Relaxed structures from a DFT study of these cases:
- tetrakis(dimethylamido)hafnium adsorbed on a full inhibitor layer of 3-hexyne (bound by hexyne → C6H9* + ½ H2; 3.3 per nm²) on bare Mo(110)
- the reaction Hf(NMe2)4 → C8H23HfN4* + H* (by C-H scission; Hf(NMe2)4 = tetrakis(dimethylamido)hafnium) at a full inhibitor layer of 3-hexyne (bound by hexyne → C6H9* + ½ H2; 3.3 per nm²) on bare Mo(110)
- the reaction Hf(NMe2)4 → Hf(NMe2)3* + NMe2* (Hf(NMe2)4 = tetrakis(dimethylamido)hafnium) at a full inhibitor layer of 3-hexyne (bound by hexyne → C6H9* + ½ H2; 3.3 per nm²) on bare Mo(110)
- tetrakis(dimethylamido)hafnium adsorbed on a full inhibitor layer of 3-hexyne (bound by hexyne → C6H9* + ½ H2; 3.3 per nm²), less one molecule per cell, on bare Mo(110)
- the reaction Hf(NMe2)4 → C8H23HfN4* + H* (by C-H scission; Hf(NMe2)4 = tetrakis(dimethylamido)hafnium) at a full inhibitor layer of 3-hexyne (bound by hexyne → C6H9* + ½ H2; 3.3 per nm²), less one molecule per cell, on bare Mo(110)

They can include metastable forms and reference structures, such as a clean host or a free molecule. Learned potentials proposed many of the starting structures, and made any amorphous part.

A slab (C30H45Mo88), relaxed in r2SCAN+rVV10 with the first 44 atoms held:
163
Lattice="12.9631 0 0 -6.1003 11.8623 0 0 0 25" pbc="T T F"
Mo 6.482 0 6
Mo 9.15 0.539 6
Mo 11.819 1.078 6
Mo 1.525 1.618 6
Mo 4.194 2.157 6
Mo 6.863 2.696 6
Mo 9.532 3.235 6
Mo -0.762 3.774 6
Mo 1.906 4.314 6
Mo 4.575 4.853 6
Mo 7.244 5.392 6
Mo -3.05 5.931 6
Mo -0.381 6.47 6
Mo 2.288 7.01 6
Mo 4.957 7.549 6
Mo 7.625 8.088 6
Mo -2.669 8.627 6
Mo 0 9.166 6
Mo 2.669 9.706 6
Mo 5.338 10.245 6
Mo -4.957 10.784 6
Mo -2.288 11.323 6
Mo 0 0 8.223
Mo 2.669 0.539 8.223
Mo 5.338 1.078 8.223
Mo 8.007 1.618 8.223
Mo 10.676 2.157 8.223
Mo 0.381 2.696 8.223
Mo 3.05 3.235 8.223
Mo 5.719 3.774 8.223
Mo 8.388 4.314 8.223
Mo -1.906 4.853 8.223
Mo 0.763 5.392 8.223
Mo 3.431 5.931 8.223
Mo 6.1 6.47 8.223
Mo 8.769 7.01 8.223
Mo -1.525 7.549 8.223
Mo 1.144 8.088 8.223
Mo 3.813 8.627 8.223
Mo 6.482 9.166 8.223
Mo -3.813 9.706 8.223
Mo -1.144 10.245 8.223
Mo 1.525 10.784 8.223
Mo 4.194 11.323 8.223
Mo 11.821 1.061 10.411
Mo 6.865 2.701 10.415
Mo 1.897 4.332 10.425
Mo -0.387 6.46 10.448
Mo 7.627 8.061 10.435
Mo -2.705 8.644 10.4
Mo 0.039 9.188 10.432
Mo 6.493 0.011 10.464
Mo 9.142 0.515 10.453
Mo 1.517 1.62 10.485
Mo 4.186 2.164 10.453
Mo 9.531 3.228 10.47
Mo -0.747 3.762 10.467
Mo 4.563 4.857 10.473
Mo 7.237 5.406 10.472
Mo 9.912 5.924 10.477
Mo 2.27 7.01 10.464
Mo 4.951 7.546 10.485
Mo 2.685 9.703 10.467
Mo 5.354 10.25 10.487
Mo -4.959 10.787 10.494
Mo -2.284 11.357 10.451
Mo -1.532 7.69 12.488
Mo -3.852 9.68 12.535
Mo -1.227 10.184 12.548
Mo 10.715 2.145 12.611
Mo 0.38 2.692 12.589
Mo 5.733 3.751 12.615
Mo 8.395 4.248 12.64
Mo 1.223 8.127 12.645
Mo 6.497 9.105 12.636
Mo 4.223 11.289 12.635
Mo 0.083 0.019 12.739
Mo 2.789 0.504 12.729
Mo 5.404 1.144 12.653
Mo 8.048 1.588 12.664
Mo 3.034 3.2 12.658
Mo 0.652 5.494 12.698
Mo 3.466 5.921 12.653
Mo 6.127 6.432 12.659
Mo 8.818 6.966 12.681
Mo 3.795 8.637 12.662
Mo -1.962 4.807 12.778
Mo 1.417 10.779 12.812
C -0.94 6.323 14.039
C 9.091 2.7 14.135
C -2.368 6.52 14.098
C 4.06 4.352 14.155
C 5.109 5.303 14.226
C 4.874 9.679 14.216
C 5.739 10.797 14.153
C -0.263 11.443 14.151
C -1.668 11.681 14.162
C 10.131 3.627 14.334
C 0.377 6.645 14.593
H 0.557 7.766 14.559
C 8.337 1.76 14.914
C 3.486 3.245 14.878
H 8.688 7.182 14.888
C 0.745 10.827 14.969
C 6.713 11.41 14.999
H 2.595 0.309 15.165
H 4.241 2.551 15.236
H 6.642 3.019 15.347
H 1.458 3.842 15.264
C -3.288 6.793 15.263
H 1.523 11.508 15.3
H 12.557 0.53 15.385
H 8.946 0.968 15.351
H 6.208 6.732 15.387
H 3.604 8.412 15.395
C -2.549 11.656 15.394
C 5.739 5.747 15.541
H -4.986 9.713 15.469
H -0.598 2.572 15.6
C 4.418 9.134 15.561
H -2.842 10.62 15.568
H -0.417 9.155 15.689
C 7.235 2.238 15.829
C 2.265 3.3 15.757
C 10.595 3.786 15.782
H 6.572 5.072 15.765
H 9.402 5.862 15.761
H -2.489 8.728 15.754
H -1.807 4.713 15.906
H 1.906 2.288 15.963
C 0.793 6.22 15.987
H 5.238 8.556 16.002
C 0.443 9.757 15.984
C 7.464 10.539 15.976
H 6.561 1.422 16.095
H 10.942 1.676 16.146
H 1.878 6.151 16.077
H 1.298 9.089 16.114
H 3.131 10.776 16.11
C 11.472 2.626 16.23
H 0.373 5.246 16.236
C -2.758 7.803 16.266
H 9.715 3.84 16.434
H 3.927 6.431 16.518
C 3.953 10.205 16.539
H -4.764 11.106 16.545
C 4.107 0.351 16.702
H 4.291 1.423 16.669
H 2.455 3.791 16.723
C 4.792 5.803 16.732
H 0.436 6.936 16.737
H 6.779 10.09 16.707
H 7.639 2.647 16.766
H -1.861 7.416 16.753
H 4.757 10.906 16.77
H 4.43 4.804 16.98
H -3.501 8.03 17.033
H 0.23 10.184 16.972
H -1.059 11.721 16.963
H -1.172 2.754 17.268
H 3.391 0.164 17.508
H 3.606 9.757 17.473
H 5.3 6.21 17.61

A slab (C38H69HfMo88N4, net moment 0.8 μB), relaxed in r2SCAN+rVV10 with the first 44 atoms held:
200
Lattice="12.9631 0 0 -6.1003 11.8623 0 0 0 30" pbc="T T F"
Mo 6.482 0 6
Mo 9.15 0.539 6
Mo 11.819 1.078 6
Mo 1.525 1.618 6
Mo 4.194 2.157 6
Mo 6.863 2.696 6
Mo 9.532 3.235 6
Mo -0.762 3.774 6
Mo 1.906 4.314 6
Mo 4.575 4.853 6
Mo 7.244 5.392 6
Mo -3.05 5.931 6
Mo -0.381 6.47 6
Mo 2.288 7.01 6
Mo 4.957 7.549 6
Mo 7.625 8.088 6
Mo -2.669 8.627 6
Mo 0 9.166 6
Mo 2.669 9.706 6
Mo 5.338 10.245 6
Mo -4.957 10.784 6
Mo -2.288 11.323 6
Mo 0 0 8.223
Mo 2.669 0.539 8.223
Mo 5.338 1.078 8.223
Mo 8.007 1.618 8.223
Mo 10.676 2.157 8.223
Mo 0.381 2.696 8.223
Mo 3.05 3.235 8.223
Mo 5.719 3.774 8.223
Mo 8.388 4.314 8.223
Mo -1.906 4.853 8.223
Mo 0.763 5.392 8.223
Mo 3.431 5.931 8.223
Mo 6.1 6.47 8.223
Mo 8.769 7.01 8.223
Mo -1.525 7.549 8.223
Mo 1.144 8.088 8.223
Mo 3.813 8.627 8.223
Mo 6.482 9.166 8.223
Mo -3.813 9.706 8.223
Mo -1.144 10.245 8.223
Mo 1.525 10.784 8.223
Mo 4.194 11.323 8.223
Mo 11.819 1.056 10.419
Mo 4.187 2.165 10.45
Mo 6.87 2.698 10.416
Mo 1.904 4.337 10.419
Mo -0.387 6.46 10.447
Mo 7.626 8.06 10.432
Mo -2.704 8.644 10.404
Mo 0.038 9.191 10.434
Mo 6.492 0.012 10.465
Mo 9.145 0.515 10.463
Mo 1.517 1.624 10.488
Mo 9.526 3.225 10.463
Mo -0.745 3.762 10.47
Mo 4.567 4.855 10.469
Mo 7.238 5.405 10.467
Mo 9.913 5.924 10.477
Mo 2.267 7.009 10.463
Mo 4.949 7.543 10.481
Mo 2.685 9.703 10.469
Mo 5.351 10.246 10.487
Mo -4.961 10.781 10.495
Mo -2.289 11.355 10.453
Mo -1.529 7.694 12.491
Mo -3.861 9.682 12.534
Mo 5.399 1.146 12.649
Mo 10.689 2.147 12.641
Mo 0.41 2.722 12.576
Mo 5.734 3.757 12.611
Mo 8.396 4.247 12.633
Mo 3.468 5.919 12.65
Mo 1.217 8.127 12.649
Mo 6.484 9.101 12.63
Mo -1.23 10.191 12.555
Mo 4.201 11.265 12.648
Mo 2.789 0.508 12.726
Mo 8.041 1.582 12.674
Mo 3.04 3.205 12.657
Mo 0.646 5.483 12.7
Mo 6.129 6.426 12.654
Mo 8.819 6.965 12.675
Mo 3.784 8.622 12.657
Mo -1.968 4.809 12.774
Mo 1.414 10.774 12.82
Mo -6.028 11.841 12.754
H -0.677 1.583 13.644
C -0.948 6.311 14.04
C 9.051 2.723 14.148
C -2.375 6.529 14.096
C 4.062 4.357 14.157
C 5.116 5.303 14.228
C 4.856 9.64 14.222
C 5.74 10.743 14.167
C -0.266 11.451 14.156
C -1.669 11.697 14.171
C 10.113 3.629 14.333
C 0.367 6.639 14.596
H 0.542 7.761 14.564
C 8.291 1.794 14.931
C 3.484 3.25 14.878
H 8.678 7.154 14.905
C 0.743 10.837 14.979
C 6.725 11.314 15.031
H 2.589 0.305 15.183
H 4.234 2.552 15.239
H 6.508 2.964 15.246
H 1.461 3.864 15.261
C -3.285 6.797 15.272
H 1.514 11.523 15.319
H 8.896 1.014 15.398
H 6.202 6.729 15.404
H 3.581 8.376 15.4
H 7.91 9.537 15.377
C -2.546 11.668 15.407
H 12.582 0.405 15.489
C 5.751 5.735 15.544
H -0.578 2.578 15.643
C 4.401 9.092 15.565
H -2.82 10.627 15.582
H 6.597 5.069 15.748
H -2.545 8.764 15.716
H -0.425 9.166 15.689
C 7.161 2.287 15.802
C 2.261 3.311 15.753
C 10.596 3.783 15.774
H 9.433 5.868 15.791
H 1.891 2.3 15.946
H -1.798 4.706 15.886
C 7.477 10.372 15.941
C 0.777 6.218 15.994
H 5.217 8.508 16.006
C 0.433 9.766 15.991
H 10.954 1.668 16.14
H 1.863 6.165 16.095
H 1.286 9.096 16.128
H 3.134 10.747 16.094
H 6.552 1.456 16.164
C 11.471 2.627 16.238
H 0.369 5.237 16.238
C -2.762 7.836 16.248
H 9.72 3.853 16.435
C 3.946 10.17 16.538
H -4.685 10.87 16.484
H 3.935 6.367 16.552
C 4.102 0.367 16.719
H 4.248 1.445 16.696
H 7.526 2.838 16.683
H 2.452 3.79 16.726
C 4.817 5.754 16.748
H 0.402 6.927 16.744
H -1.834 7.492 16.71
H 6.809 9.938 16.698
H 4.759 10.863 16.766
H 4.478 4.744 16.985
H -3.489 8.046 17.037
H 0.21 10.192 16.979
H -1.045 11.765 16.968
H -1.203 2.764 17.286
H 3.398 0.147 17.526
H 3.59 9.736 17.476
H 0.85 1.09 17.637
H 5.325 6.161 17.626
H 8.88 0.419 17.822
H 9.268 2.129 18.032
H -1.83 5.491 18.002
H 12.375 0.216 18.185
C 0.34 0.684 18.524
C 8.897 1.24 18.547
H -0.38 4.846 18.782
H 7.868 1.435 18.868
H 8.893 4.816 18.889
H -5.117 11.756 18.94
C -1.396 5.201 18.968
H 1.826 2.843 19.139
N 0.069 1.719 19.497
N 10.78 4.174 19.613
H -1.334 6.11 19.585
N 9.753 0.922 19.685
C 9.407 4.584 19.835
C 1.284 2.358 19.964
H 2.6 10.965 19.956
Hf 11.24 2.305 20.227
H 8.834 3.787 20.327
C 3.369 11.633 20.328
H 1.97 1.634 20.429
H 9.342 5.475 20.476
H 1.059 3.125 20.713
H 3.937 11.366 21.209
H 12.443 0.487 22.194
N 11.408 2.318 22.249
H 10.475 4.152 22.658
C 12.07 1.217 22.92
C 10.957 3.326 23.184
H -0.031 1.562 23.511
H 11.392 0.689 23.606
H -1.168 3.743 23.763
H 10.236 2.916 23.906

A slab (C32H60HfMo88N4), relaxed in r2SCAN+rVV10 with the first 44 atoms held:
185
Lattice="12.9631 0 0 -6.1003 11.8623 0 0 0 30" pbc="T T F"
Mo 6.482 0 6
Mo 9.15 0.539 6
Mo 11.819 1.078 6
Mo 1.525 1.618 6
Mo 4.194 2.157 6
Mo 6.863 2.696 6
Mo 9.532 3.235 6
Mo -0.762 3.774 6
Mo 1.906 4.314 6
Mo 4.575 4.853 6
Mo 7.244 5.392 6
Mo -3.05 5.931 6
Mo -0.381 6.47 6
Mo 2.288 7.01 6
Mo 4.957 7.549 6
Mo 7.625 8.088 6
Mo -2.669 8.627 6
Mo 0 9.166 6
Mo 2.669 9.706 6
Mo 5.338 10.245 6
Mo -4.957 10.784 6
Mo -2.288 11.323 6
Mo 0 0 8.223
Mo 2.669 0.539 8.223
Mo 5.338 1.078 8.223
Mo 8.007 1.618 8.223
Mo 10.676 2.157 8.223
Mo 0.381 2.696 8.223
Mo 3.05 3.235 8.223
Mo 5.719 3.774 8.223
Mo 8.388 4.314 8.223
Mo -1.906 4.853 8.223
Mo 0.763 5.392 8.223
Mo 3.431 5.931 8.223
Mo 6.1 6.47 8.223
Mo 8.769 7.01 8.223
Mo -1.525 7.549 8.223
Mo 1.144 8.088 8.223
Mo 3.813 8.627 8.223
Mo 6.482 9.166 8.223
Mo -3.813 9.706 8.223
Mo -1.144 10.245 8.223
Mo 1.525 10.784 8.223
Mo 4.194 11.323 8.223
Mo 9.16 0.532 10.435
Mo 11.818 1.067 10.401
Mo 6.871 2.695 10.416
Mo 1.899 4.332 10.42
Mo 7.635 8.059 10.44
Mo -2.69 8.655 10.426
Mo 0.022 9.191 10.436
Mo -2.286 11.342 10.435
Mo 1.521 1.629 10.464
Mo 4.199 2.155 10.457
Mo 9.525 3.226 10.479
Mo -0.758 3.77 10.475
Mo 4.564 4.85 10.477
Mo 7.235 5.401 10.473
Mo 9.911 5.929 10.5
Mo -0.386 6.466 10.463
Mo 2.276 7.01 10.473
Mo 4.95 7.546 10.49
Mo 2.67 9.704 10.479
Mo 5.351 10.244 10.483
Mo -4.955 10.772 10.465
Mo 0.386 11.86 10.454
Mo -1.495 7.727 12.503
Mo -3.794 9.757 12.537
Mo 2.667 0.547 12.613
Mo 5.307 1.076 12.578
Mo 7.958 1.525 12.644
Mo 10.679 2.14 12.617
Mo 0.348 2.739 12.589
Mo 5.715 3.754 12.606
Mo 6.507 9.107 12.618
Mo -1.137 10.258 12.603
Mo 1.521 10.735 12.622
Mo 4.242 11.268 12.645
Mo 0.059 0.035 12.679
Mo 3.021 3.188 12.662
Mo 8.373 4.225 12.654
Mo 0.641 5.492 12.702
Mo 3.469 5.918 12.67
Mo 6.129 6.41 12.665
Mo 8.832 6.973 12.686
Mo 1.249 8.122 12.67
Mo 3.836 8.627 12.699
Mo -2.005 4.798 12.812
C -0.945 6.319 14.041
C 9.026 2.6 14.119
C -2.367 6.546 14.103
C 5.873 10.76 14.133
C 4.057 4.288 14.167
C 5.09 5.258 14.236
C 10.026 3.578 14.335
C 4.944 9.698 14.252
C 0.37 6.652 14.597
H 0.533 7.78 14.576
H 5.409 0.199 14.916
C 8.193 1.703 14.893
C 3.464 3.181 14.891
H 8.738 7.282 14.934
C 6.856 11.478 14.909
H -1.659 10.588 15.101
H 6.431 2.917 15.215
H 1.438 3.84 15.21
H -4.749 9.825 15.215
H 8.72 0.861 15.343
H 4.194 2.479 15.295
C -3.241 6.879 15.29
H 12.602 0.528 15.383
H 6.214 6.676 15.387
C 5.725 5.702 15.546
H 1.271 10.64 15.478
H 3.704 8.519 15.552
C 4.558 9.205 15.639
H -0.717 2.529 15.655
C 2.204 3.249 15.716
H -2.379 8.817 15.717
C -5.11 10.715 15.748
C -1.242 11.445 15.677
C 7.122 2.289 15.784
C 10.477 3.747 15.786
H 6.54 5.01 15.785
H 9.447 5.968 15.825
H 0.223 9.256 15.794
H 1.801 2.242 15.856
H -1.909 4.665 15.905
H 4.006 0.177 16.02
H 1.886 6.096 16.047
C 0.803 6.213 15.983
H 5.386 8.609 16.041
H -4.239 11.326 15.999
H 10.803 1.628 16.138
H 0.345 5.259 16.247
C -2.641 7.899 16.247
H 3.427 10.961 16.204
H 6.553 1.5 16.28
C 11.332 2.577 16.253
C 0.65 10.155 16.259
H 9.591 3.829 16.428
H 3.933 6.461 16.505
H 7.549 2.919 16.578
C 4.216 10.326 16.614
H 2.364 3.694 16.711
C 4.767 5.794 16.728
H 0.498 6.948 16.739
H -1.73 7.499 16.698
H 7.41 10.367 16.695
N -0.392 11.029 16.741
H 5.083 10.959 16.808
H 4.358 4.811 16.966
H -3.344 8.15 17.046
H 1.316 9.839 17.068
H -1.35 2.69 17.304
H 5.281 6.177 17.613
H 3.868 9.918 17.567
H 2.447 1.223 17.819
H 4.103 1.842 17.871
H 8.674 1.592 18.02
H 2.319 11.751 18.408
C 3.292 1.427 18.49
Hf -0.485 11.549 18.744
C 8.308 0.908 18.8
H -1.511 8.938 18.793
H 7.026 3.27 18.902
H -0.072 7.928 18.982
N 3.726 0.233 19.188
N 6.93 1.173 19.167
H 2.983 2.224 19.183
H -4.292 11.227 19.349
C -0.679 8.706 19.471
H 8.982 0.996 19.665
C 6.741 2.518 19.655
N 0.095 9.898 19.757
H 5.695 2.687 19.92
C -3.429 11.5 19.975
H 1.915 8.904 20.169
H -1.111 8.267 20.382
H -3.069 10.597 20.472
H 7.349 2.712 20.552
C 1.225 9.635 20.617
H 2.307 0.326 20.75
H 1.78 10.556 20.804
H 0.91 9.228 21.588

A slab (C32H60HfMo88N4), relaxed in r2SCAN+rVV10 with the first 44 atoms held:
185
Lattice="12.9631 0 0 -6.1003 11.8623 0 0 0 30" pbc="T T F"
Mo 6.482 0 6
Mo 9.15 0.539 6
Mo 11.819 1.078 6
Mo 1.525 1.618 6
Mo 4.194 2.157 6
Mo 6.863 2.696 6
Mo 9.532 3.235 6
Mo -0.762 3.774 6
Mo 1.906 4.314 6
Mo 4.575 4.853 6
Mo 7.244 5.392 6
Mo -3.05 5.931 6
Mo -0.381 6.47 6
Mo 2.288 7.01 6
Mo 4.957 7.549 6
Mo 7.625 8.088 6
Mo -2.669 8.627 6
Mo 0 9.166 6
Mo 2.669 9.706 6
Mo 5.338 10.245 6
Mo -4.957 10.784 6
Mo -2.288 11.323 6
Mo 0 0 8.223
Mo 2.669 0.539 8.223
Mo 5.338 1.078 8.223
Mo 8.007 1.618 8.223
Mo 10.676 2.157 8.223
Mo 0.381 2.696 8.223
Mo 3.05 3.235 8.223
Mo 5.719 3.774 8.223
Mo 8.388 4.314 8.223
Mo -1.906 4.853 8.223
Mo 0.763 5.392 8.223
Mo 3.431 5.931 8.223
Mo 6.1 6.47 8.223
Mo 8.769 7.01 8.223
Mo -1.525 7.549 8.223
Mo 1.144 8.088 8.223
Mo 3.813 8.627 8.223
Mo 6.482 9.166 8.223
Mo -3.813 9.706 8.223
Mo -1.144 10.245 8.223
Mo 1.525 10.784 8.223
Mo 4.194 11.323 8.223
Mo 9.158 0.531 10.432
Mo 11.82 1.068 10.401
Mo 6.87 2.698 10.409
Mo 1.898 4.333 10.423
Mo 7.636 8.059 10.439
Mo -2.691 8.655 10.423
Mo 0.027 9.191 10.435
Mo -2.287 11.344 10.435
Mo 1.517 1.634 10.462
Mo 4.197 2.151 10.462
Mo 9.526 3.227 10.476
Mo -0.759 3.772 10.476
Mo 4.563 4.848 10.476
Mo 7.235 5.401 10.473
Mo 9.91 5.928 10.5
Mo -0.383 6.466 10.464
Mo 2.275 7.007 10.471
Mo 4.951 7.543 10.487
Mo 2.669 9.699 10.478
Mo 5.352 10.244 10.479
Mo -4.951 10.776 10.469
Mo 0.383 11.86 10.452
Mo -1.497 7.73 12.494
Mo -3.784 9.757 12.541
Mo 2.683 0.54 12.639
Mo 5.299 1.066 12.583
Mo 7.959 1.52 12.626
Mo 10.68 2.142 12.611
Mo 0.348 2.739 12.591
Mo 5.715 3.751 12.601
Mo 6.513 9.11 12.613
Mo -1.121 10.264 12.593
Mo 1.507 10.732 12.638
Mo 4.235 11.267 12.632
Mo 0.062 0.042 12.674
Mo 3.02 3.183 12.662
Mo 8.369 4.218 12.656
Mo 0.634 5.509 12.702
Mo 3.467 5.914 12.669
Mo 6.127 6.409 12.664
Mo 8.829 6.973 12.686
Mo 1.241 8.136 12.695
Mo 3.828 8.622 12.688
Mo -2.01 4.793 12.816
C -0.952 6.317 14.037
C 9.016 2.584 14.12
C -2.375 6.55 14.09
C 5.853 10.77 14.12
C 4.062 4.279 14.167
C 5.091 5.254 14.234
C 4.948 9.687 14.221
C 10.008 3.57 14.332
C 0.351 6.688 14.599
H 0.468 7.823 14.615
C 8.21 1.638 14.864
C 3.492 3.162 14.892
H 8.722 7.285 14.908
C 6.817 11.5 14.9
H 6.528 2.93 15.245
H 1.435 3.727 15.216
H -4.795 9.853 15.247
H 8.763 0.802 15.294
H 4.236 2.466 15.285
C -3.24 6.921 15.27
H 12.557 0.557 15.353
H 6.218 6.666 15.395
C 5.726 5.692 15.548
H 3.848 8.337 15.475
H -2.38 8.883 15.548
H -0.676 2.624 15.638
C 4.562 9.162 15.593
C 7.074 2.119 15.735
C 2.242 3.204 15.733
C -5.132 10.771 15.745
C 10.456 3.749 15.782
H 6.539 4.996 15.784
H 6.368 1.311 15.946
H 1.903 2.185 15.94
H -1.971 4.69 15.91
H 9.471 6.035 15.857
H -4.251 11.39 15.928
H 4.353 0.021 15.952
H 1.898 6.096 16.002
C 0.812 6.2 15.96
H 3.058 10.643 16.03
H 0.475 10.815 15.96
H 10.885 1.645 16.089
H 5.454 8.731 16.066
C 11.367 2.615 16.23
H 0.373 5.229 16.188
C -2.642 8.008 16.15
H 9.567 3.781 16.425
H 3.949 6.468 16.525
C 3.96 10.232 16.491
H -1.73 7.642 16.626
H 7.429 2.489 16.708
H 2.395 3.714 16.696
C 4.768 5.779 16.73
H 7.418 10.484 16.724
H 4.664 11.052 16.651
H 0.51 6.898 16.751
H 4.337 4.8 16.942
H -3.34 8.317 16.931
H -0.241 9.533 16.948
C 0.25 10.518 17.003
C -1.857 11.634 17.026
H -2.437 10.701 17.067
H -1.328 2.716 17.286
H 3.644 0.557 17.495
H 3.689 9.815 17.464
H 1.202 10.379 17.523
H 5.29 6.126 17.625
H 9.301 1.368 17.714
N -0.578 11.491 17.679
H 5.093 2.736 18.158
H 8.373 3.586 18.532
H 3.391 2.837 18.626
H 2.724 11.772 18.593
C 9.012 0.983 18.704
C 4.418 2.856 19.022
N 7.847 1.657 19.236
Hf 6.119 0.581 19.393
H 9.884 1.091 19.368
H 4.602 3.861 19.429
C 8.091 3.061 19.461
H 7.2 3.549 19.863
H -1.071 9.685 19.937
N 4.644 1.814 20.005
H 8.912 3.22 20.176
H 0.353 8.864 20.598
C -0.336 9.71 20.746
N 0.37 10.976 20.757
H 2.709 1.855 20.852
C 3.768 1.92 21.145
H 3.899 2.877 21.67
H -0.868 9.533 21.692
H 2.113 10.193 21.669
H 8.032 0.093 21.759
C 1.385 11.011 21.79
H 3.974 1.115 21.853
H 0.946 10.905 22.793

A slab (C32H60HfMo88N4), relaxed in r2SCAN+rVV10 with the first 44 atoms held:
185
Lattice="12.9631 0 0 -6.1003 11.8623 0 0 0 30" pbc="T T F"
Mo 6.482 0 6
Mo 9.15 0.539 6
Mo 11.819 1.078 6
Mo 1.525 1.618 6
Mo 4.194 2.157 6
Mo 6.863 2.696 6
Mo 9.532 3.235 6
Mo -0.762 3.774 6
Mo 1.906 4.314 6
Mo 4.575 4.853 6
Mo 7.244 5.392 6
Mo -3.05 5.931 6
Mo -0.381 6.47 6
Mo 2.288 7.01 6
Mo 4.957 7.549 6
Mo 7.625 8.088 6
Mo -2.669 8.627 6
Mo 0 9.166 6
Mo 2.669 9.706 6
Mo 5.338 10.245 6
Mo -4.957 10.784 6
Mo -2.288 11.323 6
Mo 0 0 8.223
Mo 2.669 0.539 8.223
Mo 5.338 1.078 8.223
Mo 8.007 1.618 8.223
Mo 10.676 2.157 8.223
Mo 0.381 2.696 8.223
Mo 3.05 3.235 8.223
Mo 5.719 3.774 8.223
Mo 8.388 4.314 8.223
Mo -1.906 4.853 8.223
Mo 0.763 5.392 8.223
Mo 3.431 5.931 8.223
Mo 6.1 6.47 8.223
Mo 8.769 7.01 8.223
Mo -1.525 7.549 8.223
Mo 1.144 8.088 8.223
Mo 3.813 8.627 8.223
Mo 6.482 9.166 8.223
Mo -3.813 9.706 8.223
Mo -1.144 10.245 8.223
Mo 1.525 10.784 8.223
Mo 4.194 11.323 8.223
Mo 11.819 1.068 10.389
Mo 6.853 2.699 10.422
Mo 1.903 4.329 10.414
Mo -0.389 6.458 10.447
Mo 7.64 8.062 10.437
Mo -2.691 8.655 10.416
Mo -4.966 10.775 10.447
Mo -2.298 11.339 10.433
Mo 9.145 0.523 10.454
Mo 1.525 1.633 10.465
Mo 4.202 2.155 10.464
Mo 9.517 3.23 10.479
Mo -0.754 3.768 10.465
Mo 4.563 4.852 10.476
Mo 7.236 5.394 10.485
Mo 9.908 5.923 10.492
Mo 2.27 7.019 10.454
Mo 4.957 7.546 10.479
Mo 0.031 9.2 10.458
Mo 2.678 9.706 10.474
Mo 5.352 10.248 10.48
Mo 0.381 11.848 10.476
Mo -1.512 7.68 12.511
Mo 2.693 0.505 12.607
Mo 5.307 1.105 12.6
Mo 10.721 2.14 12.581
Mo 0.372 2.73 12.59
Mo 5.711 3.772 12.646
Mo 3.454 5.934 12.627
Mo 1.267 8.101 12.623
Mo 6.515 9.098 12.608
Mo -3.767 9.727 12.551
Mo 4.246 11.269 12.638
Mo 0.081 0.03 12.659
Mo 7.964 1.528 12.658
Mo 3.018 3.195 12.668
Mo 8.378 4.189 12.69
Mo 0.636 5.482 12.693
Mo 6.141 6.413 12.657
Mo 8.812 6.947 12.677
Mo 3.845 8.635 12.675
Mo -1.072 10.214 12.694
Mo 1.48 10.779 12.744
Mo -2.003 4.8 12.8
H -2.264 9.192 13.729
C -0.927 6.333 14.048
C 9.144 2.524 14.109
C -2.356 6.478 14.114
C 5.878 10.764 14.105
C 3.964 4.429 14.161
C 5.045 5.348 14.208
C 4.948 9.698 14.237
C 10.087 3.553 14.332
C 0.39 6.592 14.615
H 0.657 7.693 14.598
H 3.86 0.298 14.68
H 5.473 1.13 14.816
C -0.035 10.36 14.764
H 1.068 10.721 14.763
C 8.511 1.46 14.861
C 3.461 3.318 14.913
H 8.74 7.247 14.903
C 6.903 11.426 14.876
H 9.197 0.638 15.069
H 0.062 9.338 15.139
H -4.823 9.674 15.114
H 1.362 3.716 15.194
C 4.749 0.451 15.348
C -3.252 6.821 15.277
H 6.146 6.83 15.297
H 12.71 0.485 15.376
H 4.268 2.747 15.361
C 5.526 5.947 15.52
H -0.658 2.486 15.624
H 3.818 8.462 15.593
C 4.6 9.231 15.643
C 2.19 3.227 15.712
C -5.082 10.589 15.665
H 6.847 2.477 15.787
C 10.556 3.731 15.777
H 7.201 4.631 15.849
H 9.401 5.908 15.788
H -2.378 8.745 15.786
N -0.756 11.103 15.768
H 1.913 2.178 15.85
H -1.834 4.654 15.876
H -4.15 11.117 15.881
C 7.63 1.764 16.039
C 0.769 6.109 15.998
H 1.855 6.058 16.124
H 4.655 6.327 16.066
H 5.483 8.742 16.071
H 4.385 1.045 16.195
H 10.877 1.626 16.206
H 0.356 5.121 16.195
H 3.234 10.814 16.202
C 11.418 2.573 16.257
C -2.671 7.813 16.277
H 7.163 0.859 16.43
H 9.678 3.824 16.428
C 6.327 4.997 16.394
H 7.455 10.272 16.63
C 4.159 10.36 16.565
H 4.92 11.141 16.613
H 2.284 3.69 16.708
H 5.726 4.136 16.69
H 0.366 6.787 16.757
H -1.787 7.387 16.757
H 8.216 2.199 16.862
H -3.408 8.047 17.048
H -1.216 2.728 17.289
H 6.67 5.5 17.303
H 1.608 8.384 17.284
H 1.449 10.133 17.375
H 3.985 9.992 17.579
H 2.765 1.18 17.824
Hf -0.985 10.779 17.828
C 1.312 9.205 17.95
H 1.332 0.18 18.042
H 4.79 1.93 18.088
C 2.344 0.373 18.426
H 6.439 2.471 18.398
N -0.057 9.086 18.424
N -2.929 11.052 18.371
H -4.492 9.651 18.664
N 6.093 0.422 18.792
C 5.646 1.799 18.756
H 0.004 7.01 18.829
H 2.031 9.242 18.781
H -2.886 9.074 19.1
C -3.532 9.959 19.106
H 8.12 0.869 19.217
C -0.237 7.965 19.314
H 2.24 0.746 19.457
C 7.268 0.305 19.629
H -1.268 7.907 19.666
H 1.471 11.126 19.738
H 5.338 2.153 19.751
H 0.415 8.051 20.197
H -3.722 10.222 20.158
H 7.075 0.699 20.639
